Relaxed crystal structures

Hf3SnO8 (P2), relaxed in r2SCAN+rVV10:
{"group": "P2", "cell": {"a": 4.881, "b": 5.699, "c": 5.199, "beta": 90.56}, "sites": [["Hf", "1a", 0, 0, 0], ["Hf", "1b", 0, 0.638, 0.5], ["Hf", "1c", 0.5, 0.4999, 0], ["Sn", "1d", 0.5, 0.1434, 0.5], ["O", "2e", 0.2213, 0.7113, 0.829], ["O", "2e", 0.2321, 0.9195, 0.3279], ["O", "2e", 0.272, 0.4183, 0.3235], ["O", "2e", 0.2744, 0.2103, 0.8236]]}

Hf3SnO8 (P1), relaxed in r2SCAN+rVV10:
{"group": "P1", "cell": {"a": 5.12, "b": 5.082, "c": 5.378, "alpha": 89.65, "beta": 97.18, "gamma": 88.42}, "sites": [["Sn", "1a", 0.276, 0.04, 0.208], ["Hf", "1a", 0.7479, 0.5511, 0.309], ["Hf", "1a", 0.7433, 0.986, 0.8019], ["Hf", "1a", 0.2891, 0.485, 0.7299], ["O", "1a", 0.9642, 0.7225, 0.635], ["O", "1a", 0.0981, 0.3272, 0.3872], ["O", "1a", 0.9568, 0.8157, 0.136], ["O", "1a", 0.078, 0.2117, 0.8818], ["O", "1a", 0.4743, 0.8035, 0.4831], ["O", "1a", 0.5657, 0.2592, 0.072], ["O", "1a", 0.5999, 0.3053, 0.5846], ["O", "1a", 0.4742, 0.7571, 0.9844]]}

HfSiO4 (I41/amd), relaxed in r2SCAN+rVV10:
{"group": "I4_1/amd", "origin": 2, "cell": {"a": 6.565, "c": 5.966}, "sites": [["Hf", "4a", 0, 0.75, 0.125], ["Si", "4b", 0, 0.25, 0.375], ["O", "16h", 0, 0.0651, 0.1949]]}

MgHfO3 (R3c), relaxed in r2SCAN+rVV10:
{"group": "R3c", "cell": {"a": 5.251, "c": 14.161}, "sites": [["Mg", "6a", 0, 0, 0], ["Hf", "6a", 0, 0, 0.2108], ["O", "18b", 0.0341, 0.3624, 0.2738]]}

MgHfO3 (R-3), relaxed in r2SCAN+rVV10:
{"group": "R-3", "cell": {"a": 5.292, "c": 14.063}, "sites": [["Mg", "6c", 0, 0, 0.3552], ["Hf", "6c", 0, 0, 0.1433], ["O", "18f", 0.3024, 0.005, 0.2488]]}

Sr2Hf7O16 (R-3), relaxed in r2SCAN+rVV10:
{"group": "R-3", "cell": {"a": 6.359, "c": 26.599}, "sites": [["Sr", "6c", 0, 0, 0.3337], ["Hf", "3a", 0, 0, 0], ["Hf", "18f", 0.0024, 0.3704, 0.8848], ["O", "6c", 0, 0, 0.2364], ["O", "6c", 0, 0, 0.4295], ["O", "18f", 0.0051, 0.2788, 0.9575], ["O", "18f", 0.0126, 0.2858, 0.1366]]}
